Relaxed structures from a DFT study of octafluorocyclobutane adsorbed on Si(100)-(2×1), with one Cl on each dimer atom

They can include metastable forms and reference structures, such as a clean host or a free molecule. Learned potentials proposed many of the starting structures, and made any amorphous part.

A slab (C4Cl8F8H16Si56), relaxed in r2SCAN+rVV10 with the first 32 atoms held:
92
Lattice="10.8715 0 0 0 10.8715 0 0 0 32" pbc="T T F"
H 0.805 0.805 5.004
H 6.24 0.804 5
H 1.913 1.913 5.004
H 7.35 1.914 5
H 3.523 3.523 5.004
H 8.958 3.522 5
H 4.63 4.63 5.004
H 10.068 4.632 5
H 0.804 6.24 5
H 6.241 6.241 5.004
H 7.348 7.348 5.004
H 1.914 7.35 5
H 3.522 8.958 5
H 8.959 8.959 5.004
H 4.632 10.068 5
H 10.066 10.066 5.004
Si 0 0 5.927
Si 5.436 0 5.927
Si 2.718 2.718 5.927
Si 8.154 2.718 5.927
Si 0 5.436 5.927
Si 5.436 5.436 5.927
Si 2.718 8.154 5.927
Si 8.154 8.154 5.927
Si 4.077 1.359 7.286
Si 9.513 1.359 7.286
Si 1.359 4.077 7.286
Si 6.795 4.077 7.286
Si 4.077 6.795 7.286
Si 9.513 6.795 7.286
Si 1.359 9.513 7.286
Si 6.795 9.513 7.286
Si 8.133 0.022 8.643
Si 5.457 2.697 8.643
Si 10.85 2.74 8.642
Si 8.175 5.414 8.643
Si 2.696 5.458 8.643
Si 0.022 8.132 8.643
Si 5.414 8.175 8.642
Si 2.739 10.85 8.643
Si 1.358 1.359 9.922
Si 4.076 4.077 9.922
Si 6.794 6.794 9.922
Si 9.512 9.512 9.923
Si 6.795 1.36 10.077
Si 9.512 4.077 10.077
Si 1.359 6.795 10.077
Si 4.077 9.513 10.076
Si 0 0 11.245
Si 2.716 2.718 11.243
Si 5.435 5.436 11.244
Si 8.153 8.152 11.244
Si 5.436 0 11.472
Si 8.153 2.718 11.475
Si 10.87 5.435 11.474
Si 2.718 8.154 11.473
Si 9.578 1.294 12.726
Si 4.01 1.424 12.721
Si 1.423 4.011 12.725
Si 6.729 4.143 12.725
Si 4.142 6.731 12.725
Si 9.446 6.859 12.726
Si 6.859 9.447 12.722
Si 1.294 9.578 12.725
Si 2.216 0.503 13.938
Si 0.505 2.213 13.939
Si 4.929 3.222 13.933
Si 3.22 4.933 13.936
Si 7.648 5.941 13.94
Si 5.938 7.652 13.938
Si 10.369 8.656 13.937
Si 8.658 10.365 13.933
Cl 2.715 0.009 15.873
Cl 0.008 2.704 15.876
Cl 5.414 2.721 15.868
Cl 2.727 5.426 15.874
Cl 8.132 5.444 15.878
Cl 5.442 8.15 15.874
Cl 10.862 8.162 15.874
Cl 8.149 10.853 15.867
F 8.114 2.706 17.692
F 6.338 0.839 18.442
C 8.144 2.424 19.002
F 5.255 3.193 19.129
F 7.425 4.766 19.244
C 6.948 1.499 19.427
F 9.359 2.014 19.357
C 7.524 3.587 19.855
C 6.194 2.76 19.981
F 7.295 0.653 20.406
F 8.14 3.725 21.036
F 5.688 2.648 21.206

A slab (C4Cl8F8H16Si56), relaxed in r2SCAN+rVV10 with the first 32 atoms held:
92
Lattice="10.8715 0 0 0 10.8715 0 0 0 32" pbc="T T F"
H 0.805 0.805 5.004
H 6.24 0.804 5
H 1.913 1.913 5.004
H 7.35 1.914 5
H 3.523 3.523 5.004
H 8.958 3.522 5
H 4.63 4.63 5.004
H 10.068 4.632 5
H 0.804 6.24 5
H 6.241 6.241 5.004
H 7.348 7.348 5.004
H 1.914 7.35 5
H 3.522 8.958 5
H 8.959 8.959 5.004
H 4.632 10.068 5
H 10.066 10.066 5.004
Si 0 0 5.927
Si 5.436 0 5.927
Si 2.718 2.718 5.927
Si 8.154 2.718 5.927
Si 0 5.436 5.927
Si 5.436 5.436 5.927
Si 2.718 8.154 5.927
Si 8.154 8.154 5.927
Si 4.077 1.359 7.286
Si 9.513 1.359 7.286
Si 1.359 4.077 7.286
Si 6.795 4.077 7.286
Si 4.077 6.795 7.286
Si 9.513 6.795 7.286
Si 1.359 9.513 7.286
Si 6.795 9.513 7.286
Si 8.132 0.022 8.643
Si 5.458 2.696 8.643
Si 10.85 2.74 8.643
Si 8.176 5.414 8.643
Si 2.697 5.457 8.643
Si 0.022 8.133 8.643
Si 5.414 8.176 8.642
Si 2.74 10.85 8.643
Si 1.359 1.36 9.922
Si 4.078 4.077 9.923
Si 6.794 6.795 9.922
Si 9.512 9.514 9.923
Si 6.796 1.36 10.078
Si 9.513 4.076 10.077
Si 1.36 6.795 10.077
Si 4.079 9.513 10.077
Si -0.001 0.002 11.244
Si 2.718 2.719 11.245
Si 5.437 5.436 11.245
Si 8.152 8.155 11.244
Si 5.437 0 11.475
Si 8.155 2.719 11.476
Si 0.001 5.435 11.473
Si 2.72 8.154 11.473
Si 9.579 1.295 12.729
Si 4.013 1.426 12.725
Si 1.425 4.012 12.726
Si 6.731 4.144 12.728
Si 4.144 6.73 12.725
Si 9.447 6.86 12.721
Si 6.861 9.448 12.729
Si 1.296 9.58 12.721
Si 2.217 0.504 13.936
Si 0.506 2.215 13.941
Si 4.933 3.223 13.939
Si 3.222 4.934 13.938
Si 7.653 5.942 13.941
Si 5.939 7.651 13.942
Si 10.371 8.656 13.929
Si 8.661 10.366 13.941
Cl 0.016 2.708 15.88
Cl 5.429 2.725 15.875
Cl 2.72 5.436 15.871
Cl 8.155 5.449 15.877
Cl 5.434 8.143 15.876
Cl 10.869 8.143 15.858
Cl 8.177 10.85 15.883
Cl 2.711 10.869 15.868
F 2.675 8.198 17.895
F 0.906 6.294 18.447
F 0.923 10.082 18.57
F 10.006 8.177 19.052
C 2.306 8.16 19.179
C 1.247 7.041 19.501
C 1.256 9.266 19.572
C 0.19 8.148 19.871
F 3.384 8.13 19.966
F 1.588 6.259 20.528
F 1.605 9.975 20.648
F 10.657 8.108 21.142

A slab (C4Cl8F8H16Si56), relaxed in r2SCAN+rVV10 with the first 32 atoms held:
92
Lattice="10.8715 0 0 0 10.8715 0 0 0 32" pbc="T T F"
H 0.805 0.805 5.004
H 6.24 0.804 5
H 1.913 1.913 5.004
H 7.35 1.914 5
H 3.523 3.523 5.004
H 8.958 3.522 5
H 4.63 4.63 5.004
H 10.068 4.632 5
H 0.804 6.24 5
H 6.241 6.241 5.004
H 7.348 7.348 5.004
H 1.914 7.35 5
H 3.522 8.958 5
H 8.959 8.959 5.004
H 4.632 10.068 5
H 10.066 10.066 5.004
Si 0 0 5.927
Si 5.436 0 5.927
Si 2.718 2.718 5.927
Si 8.154 2.718 5.927
Si 0 5.436 5.927
Si 5.436 5.436 5.927
Si 2.718 8.154 5.927
Si 8.154 8.154 5.927
Si 4.077 1.359 7.286
Si 9.513 1.359 7.286
Si 1.359 4.077 7.286
Si 6.795 4.077 7.286
Si 4.077 6.795 7.286
Si 9.513 6.795 7.286
Si 1.359 9.513 7.286
Si 6.795 9.513 7.286
Si 8.132 0.022 8.643
Si 5.457 2.696 8.643
Si 10.85 2.74 8.643
Si 8.175 5.415 8.643
Si 2.696 5.458 8.642
Si 0.022 8.132 8.643
Si 5.414 8.176 8.643
Si 2.74 10.85 8.643
Si 1.359 1.359 9.923
Si 4.076 4.077 9.922
Si 6.795 6.795 9.923
Si 9.512 9.513 9.922
Si 6.795 1.359 10.077
Si 9.513 4.077 10.077
Si 1.359 6.795 10.077
Si 4.077 9.513 10.078
Si 0 0 11.244
Si 2.718 2.718 11.246
Si 5.434 5.436 11.243
Si 8.154 8.154 11.245
Si 5.436 0 11.475
Si 8.154 2.717 11.473
Si 0.001 5.436 11.474
Si 2.718 8.153 11.474
Si 9.578 1.293 12.725
Si 4.012 1.425 12.726
Si 1.425 4.011 12.727
Si 6.728 4.141 12.721
Si 4.142 6.729 12.726
Si 9.448 6.86 12.724
Si 6.86 9.448 12.726
Si 1.294 9.578 12.724
Si 2.215 0.503 13.938
Si 0.503 2.213 13.938
Si 4.934 3.222 13.939
Si 3.223 4.932 13.94
Si 7.649 5.938 13.931
Si 5.94 7.649 13.938
Si 10.368 8.658 13.936
Si 8.657 10.368 13.94
Cl 2.711 0.006 15.873
Cl 0.005 2.705 15.873
Cl 5.434 2.727 15.874
Cl 2.726 5.427 15.876
Cl 8.136 5.434 15.865
Cl 5.452 8.139 15.877
Cl 10.862 8.161 15.872
Cl 8.165 10.861 15.877
F 10.834 5.425 17.729
F 9.028 7.193 18.629
F 10.089 3.2 19.012
F 7.924 4.777 19.018
C 10.818 5.553 19.062
F 1.149 5.917 19.503
C 9.607 6.427 19.551
C 10.173 4.302 19.757
C 8.84 5.112 19.939
F 9.923 7.156 20.63
F 10.755 4.025 20.931
F 8.3 5.087 21.155

A slab (C4Cl8F8H16Si56), relaxed in r2SCAN+rVV10 with the first 32 atoms held:
92
Lattice="10.8715 0 0 0 10.8715 0 0 0 32" pbc="T T F"
H 0.805 0.805 5.004
H 6.24 0.804 5
H 1.913 1.913 5.004
H 7.35 1.914 5
H 3.523 3.523 5.004
H 8.958 3.522 5
H 4.63 4.63 5.004
H 10.068 4.632 5
H 0.804 6.24 5
H 6.241 6.241 5.004
H 7.348 7.348 5.004
H 1.914 7.35 5
H 3.522 8.958 5
H 8.959 8.959 5.004
H 4.632 10.068 5
H 10.066 10.066 5.004
Si 0 0 5.927
Si 5.436 0 5.927
Si 2.718 2.718 5.927
Si 8.154 2.718 5.927
Si 0 5.436 5.927
Si 5.436 5.436 5.927
Si 2.718 8.154 5.927
Si 8.154 8.154 5.927
Si 4.077 1.359 7.286
Si 9.513 1.359 7.286
Si 1.359 4.077 7.286
Si 6.795 4.077 7.286
Si 4.077 6.795 7.286
Si 9.513 6.795 7.286
Si 1.359 9.513 7.286
Si 6.795 9.513 7.286
Si 8.132 0.022 8.643
Si 5.457 2.696 8.643
Si 10.849 2.74 8.642
Si 8.175 5.415 8.642
Si 2.695 5.458 8.642
Si 0.021 8.133 8.643
Si 5.414 8.176 8.642
Si 2.739 10.85 8.643
Si 1.357 1.359 9.921
Si 4.076 4.078 9.921
Si 6.795 6.797 9.921
Si 9.512 9.513 9.924
Si 6.795 1.359 10.077
Si 9.512 4.077 10.077
Si 1.358 6.795 10.077
Si 4.076 9.513 10.077
Si 10.87 0.001 11.245
Si 2.716 2.719 11.242
Si 5.436 5.438 11.241
Si 8.152 8.154 11.247
Si 5.435 0 11.473
Si 8.153 2.718 11.473
Si 10.87 5.437 11.475
Si 2.717 8.154 11.473
Si 9.577 1.294 12.726
Si 4.009 1.425 12.721
Si 1.423 4.011 12.723
Si 6.728 4.145 12.72
Si 4.143 6.73 12.722
Si 9.445 6.86 12.728
Si 6.858 9.448 12.727
Si 1.292 9.578 12.725
Si 2.214 0.504 13.936
Si 0.503 2.215 13.939
Si 4.932 3.222 13.93
Si 3.22 4.934 13.934
Si 7.647 5.938 13.94
Si 5.937 7.65 13.94
Si 10.366 8.659 13.939
Si 8.655 10.37 13.94
Cl 2.718 0.006 15.868
Cl 0.009 2.711 15.875
Cl 5.457 2.712 15.853
Cl 2.716 5.448 15.861
Cl 8.136 5.438 15.876
Cl 5.44 8.143 15.876
Cl 10.861 8.165 15.876
Cl 8.158 10.866 15.876
F 2.758 2.777 17.926
F 4.457 0.819 18.528
F 4.534 4.669 18.538
F 6.28 2.705 18.945
C 3.138 2.769 19.205
C 4.175 1.634 19.547
C 4.22 3.86 19.551
C 5.275 2.725 19.826
F 2.068 2.789 20.003
F 3.846 0.922 20.628
F 3.919 4.577 20.638
F 5.757 2.712 21.071
